Relaxed structures from a DFT study of CrO2Cl2 adsorbed on bare Cu(111)

They can include metastable forms and reference structures, such as a clean host or a free molecule. Learned potentials proposed many of the starting structures, and made any amorphous part.

A slab (2 Cl, 1 Cr, 64 Cu and 2 O atoms), relaxed in r2SCAN+rVV10 with the first 32 atoms held:
69
Lattice="10.07 0 0 -5.035 8.7209 0 0 0 27" pbc="T T F"
Cu 0 1.454 5
Cu 2.518 1.454 5
Cu 5.035 1.454 5
Cu 7.553 1.454 5
Cu -1.259 3.634 5
Cu 1.259 3.634 5
Cu 3.776 3.634 5
Cu 6.294 3.634 5
Cu -2.518 5.814 5
Cu 0 5.814 5
Cu 2.518 5.814 5
Cu 5.035 5.814 5
Cu -3.776 7.994 5
Cu -1.259 7.994 5
Cu 1.259 7.994 5
Cu 3.776 7.994 5
Cu 1.259 0.727 7.056
Cu 3.776 0.727 7.056
Cu 6.294 0.727 7.056
Cu 8.811 0.727 7.056
Cu 0 2.907 7.056
Cu 2.518 2.907 7.056
Cu 5.035 2.907 7.056
Cu 7.553 2.907 7.056
Cu -1.259 5.087 7.056
Cu 1.259 5.087 7.056
Cu 3.776 5.087 7.056
Cu 6.294 5.087 7.056
Cu -2.518 7.267 7.056
Cu 0 7.267 7.056
Cu 2.518 7.267 7.056
Cu 5.035 7.267 7.056
Cu 2.494 0.018 9.091
Cu 4.996 0.026 9.109
Cu 7.541 0.027 9.084
Cu 10.031 0.03 9.093
Cu 1.211 2.198 9.102
Cu 3.772 2.19 9.119
Cu 8.782 2.195 9.097
Cu -0.026 4.4 9.123
Cu 2.498 4.375 9.087
Cu 5.004 4.371 9.085
Cu 7.521 4.372 9.092
Cu -1.282 6.548 9.103
Cu 1.225 6.544 9.08
Cu 3.742 6.581 9.123
Cu 6.268 6.551 9.093
Cu 6.267 2.171 9.154
Cu 1.275 8.007 11.026
Cu 2.47 1.491 11.097
Cu -1.302 3.679 11.09
Cu 1.236 3.674 11.112
Cu 3.741 3.657 11.122
Cu 6.242 3.658 11.121
Cu -2.598 5.802 11.137
Cu 2.478 5.819 11.132
Cu 4.993 5.813 11.123
Cu -3.829 8 11.074
Cu -1.378 8.014 11.104
Cu 0.011 1.518 11.164
Cu 7.518 1.502 11.172
Cu -0.035 5.831 11.224
Cu 3.757 7.97 11.178
Cu 4.995 1.448 11.283
O -0.973 6.863 12.775
Cl 8.872 0.755 12.995
Cr 0.342 7.826 13.202
Cl 4.855 1.194 13.665
O 1.469 7.201 14.078

A slab (2 Cl, 1 Cr, 64 Cu and 2 O atoms, net moment 1.9 μB), relaxed in r2SCAN+rVV10 with the first 32 atoms held:
69
Lattice="10.07 0 0 -5.035 8.7209 0 0 0 27" pbc="T T F"
Cu 0 1.454 5
Cu 2.518 1.454 5
Cu 5.035 1.454 5
Cu 7.553 1.454 5
Cu -1.259 3.634 5
Cu 1.259 3.634 5
Cu 3.776 3.634 5
Cu 6.294 3.634 5
Cu -2.518 5.814 5
Cu 0 5.814 5
Cu 2.518 5.814 5
Cu 5.035 5.814 5
Cu -3.776 7.994 5
Cu -1.259 7.994 5
Cu 1.259 7.994 5
Cu 3.776 7.994 5
Cu 1.259 0.727 7.056
Cu 3.776 0.727 7.056
Cu 6.294 0.727 7.056
Cu 8.811 0.727 7.056
Cu 0 2.907 7.056
Cu 2.518 2.907 7.056
Cu 5.035 2.907 7.056
Cu 7.553 2.907 7.056
Cu -1.259 5.087 7.056
Cu 1.259 5.087 7.056
Cu 3.776 5.087 7.056
Cu 6.294 5.087 7.056
Cu -2.518 7.267 7.056
Cu 0 7.267 7.056
Cu 2.518 7.267 7.056
Cu 5.035 7.267 7.056
Cu 2.501 0.007 9.116
Cu 7.507 0.01 9.117
Cu 10.039 0.02 9.079
Cu 1.226 2.208 9.103
Cu 3.743 2.188 9.084
Cu 6.268 2.191 9.086
Cu 8.783 2.208 9.101
Cu -0.031 4.377 9.116
Cu 2.482 4.379 9.104
Cu 5.005 4.38 9.086
Cu 7.53 4.378 9.108
Cu -1.301 6.559 9.097
Cu 1.243 6.559 9.097
Cu 3.738 6.556 9.104
Cu 6.274 6.554 9.105
Cu -0.029 8.719 9.113
Cu -0.043 5.807 11.038
Cu -0.038 1.468 11.124
Cu 2.473 1.477 11.117
Cu 4.999 1.493 11.098
Cu 7.52 1.478 11.11
Cu 3.764 3.629 11.1
Cu 6.232 3.63 11.1
Cu 4.998 5.832 11.113
Cu -3.837 8.024 11.123
Cu 3.76 8.023 11.12
Cu -1.31 3.624 11.165
Cu 1.235 3.626 11.165
Cu -2.602 5.82 11.156
Cu 2.533 5.821 11.153
Cu -1.358 8.05 11.188
Cu 1.285 8.054 11.192
O -0.03 7.257 12.446
Cl -1.838 4.872 13.391
Cl 1.781 4.856 13.374
Cr -0.023 6.183 13.904
O -0.009 6.83 15.322

A slab (2 Cl, 1 Cr, 64 Cu and 2 O atoms, net moment 1.8 μB), relaxed in rev-vdW-DF2 with the first 32 atoms held:
69
Lattice="10.204 0 0 -5.102 8.8369 0 0 0 27.3591" pbc="T T F"
Cu 0 1.473 5.066
Cu 2.551 1.473 5.066
Cu 5.102 1.473 5.066
Cu 7.653 1.473 5.066
Cu -1.276 3.682 5.066
Cu 1.276 3.682 5.066
Cu 3.826 3.682 5.066
Cu 6.378 3.682 5.066
Cu -2.551 5.891 5.066
Cu 0 5.891 5.066
Cu 2.551 5.891 5.066
Cu 5.102 5.891 5.066
Cu -3.826 8.1 5.066
Cu -1.276 8.1 5.066
Cu 1.276 8.1 5.066
Cu 3.826 8.1 5.066
Cu 1.276 0.737 7.15
Cu 3.826 0.737 7.15
Cu 6.378 0.737 7.15
Cu 8.928 0.737 7.15
Cu 0 2.946 7.15
Cu 2.551 2.946 7.15
Cu 5.102 2.946 7.15
Cu 7.653 2.946 7.15
Cu -1.276 5.155 7.15
Cu 1.276 5.155 7.15
Cu 3.826 5.155 7.15
Cu 6.378 5.155 7.15
Cu -2.551 7.364 7.15
Cu 0 7.364 7.15
Cu 2.552 7.364 7.15
Cu 5.102 7.364 7.15
Cu 2.537 0.006 9.234
Cu 7.611 0.006 9.236
Cu 10.177 0.016 9.198
Cu 1.245 2.235 9.221
Cu 3.796 2.216 9.202
Cu 6.355 2.218 9.205
Cu 8.903 2.228 9.21
Cu -0.027 4.435 9.228
Cu 2.518 4.434 9.222
Cu 5.075 4.435 9.206
Cu 7.63 4.438 9.225
Cu -1.316 6.646 9.222
Cu 1.26 6.645 9.217
Cu 3.794 6.64 9.221
Cu 6.362 6.637 9.228
Cu -0.026 8.834 9.232
Cu 5.071 1.514 11.244
Cu 3.814 3.678 11.25
Cu -0.041 5.87 11.185
Cu -0.036 1.485 11.273
Cu 2.509 1.499 11.267
Cu 7.627 1.496 11.26
Cu -1.323 3.663 11.278
Cu 1.249 3.674 11.313
Cu 6.323 3.676 11.25
Cu -2.627 5.887 11.319
Cu 2.57 5.894 11.29
Cu 5.068 5.904 11.265
Cu -3.883 8.127 11.272
Cu 3.816 8.122 11.27
Cu -1.374 8.162 11.328
Cu 1.311 8.159 11.335
O -0.026 7.362 12.598
Cl 1.679 4.935 13.569
Cl -1.952 5.149 13.627
Cr -0.061 6.34 14.083
O 0.006 7.026 15.49

A slab (2 Cl, 1 Cr, 64 Cu and 2 O atoms, net moment 1.7 μB), relaxed in vdW-DF2 with the first 32 atoms held:
69
Lattice="10.6168 0 0 -5.3084 9.1944 0 0 0 28.4661" pbc="T T F"
Cu 0 1.533 5.271
Cu 2.655 1.533 5.271
Cu 5.308 1.533 5.271
Cu 7.963 1.533 5.271
Cu -1.327 3.831 5.271
Cu 1.327 3.831 5.271
Cu 3.981 3.831 5.271
Cu 6.636 3.831 5.271
Cu -2.655 6.13 5.271
Cu 0 6.13 5.271
Cu 2.655 6.13 5.271
Cu 5.308 6.13 5.271
Cu -3.981 8.428 5.271
Cu -1.327 8.428 5.271
Cu 1.327 8.428 5.271
Cu 3.981 8.428 5.271
Cu 1.327 0.766 7.439
Cu 3.981 0.766 7.439
Cu 6.636 0.766 7.439
Cu 9.289 0.766 7.439
Cu 0 3.065 7.439
Cu 2.655 3.065 7.439
Cu 5.308 3.065 7.439
Cu 7.963 3.065 7.439
Cu -1.327 5.363 7.439
Cu 1.327 5.363 7.439
Cu 3.981 5.363 7.439
Cu 6.636 5.363 7.439
Cu -2.655 7.662 7.439
Cu 0 7.662 7.439
Cu 2.655 7.662 7.439
Cu 5.308 7.662 7.439
Cu 7.927 0.004 9.606
Cu 10.599 0.008 9.561
Cu 1.31 2.298 9.557
Cu 3.959 2.304 9.568
Cu 6.624 2.306 9.575
Cu 9.281 2.31 9.571
Cu -0.02 4.614 9.585
Cu 2.637 4.627 9.606
Cu 5.292 4.608 9.579
Cu 7.952 4.605 9.593
Cu -1.342 6.914 9.596
Cu 1.325 6.908 9.621
Cu 3.947 6.898 9.612
Cu 6.619 6.906 9.576
Cu -2.647 9.188 9.617
Cu -0.017 9.188 9.609
Cu -0.017 1.539 11.733
Cu 2.619 1.558 11.73
Cu 5.291 1.6 11.693
Cu 7.967 1.579 11.72
Cu -1.357 3.805 11.744
Cu 1.318 3.787 11.689
Cu 3.979 3.818 11.721
Cu 6.609 3.837 11.734
Cu -0.043 6.021 11.664
Cu -2.731 6.114 11.716
Cu 5.306 6.137 11.729
Cu -4.033 8.445 11.734
Cu 3.998 8.454 11.72
Cu 2.704 6.099 11.834
Cu -1.47 8.502 11.834
Cu 1.418 8.553 11.783
O 0.014 7.655 12.959
Cl 2.311 6 14.359
Cl -1.342 5.296 14.596
Cr 0.217 6.953 14.656
O 0.11 7.957 15.882

The free adsorbate (2 Cl, 1 Cr and 2 O atoms), relaxed in rev-vdW-DF2:
5
pbc="F F F"
Cr -0.102 -0.029 -0.05
O -0.294 -1.156 -1.125
O -1.489 0.641 0.25
Cl 0.655 -0.889 1.731
Cl 1.229 1.434 -0.806

The free adsorbate (2 Cl, 1 Cr and 2 O atoms), relaxed in vdW-DF2:
5
pbc="F F F"
Cr -0.108 -0.031 -0.053
O -0.299 -1.175 -1.144
O -1.513 0.652 0.255
Cl 0.669 -0.9 1.757
Cl 1.251 1.455 -0.814
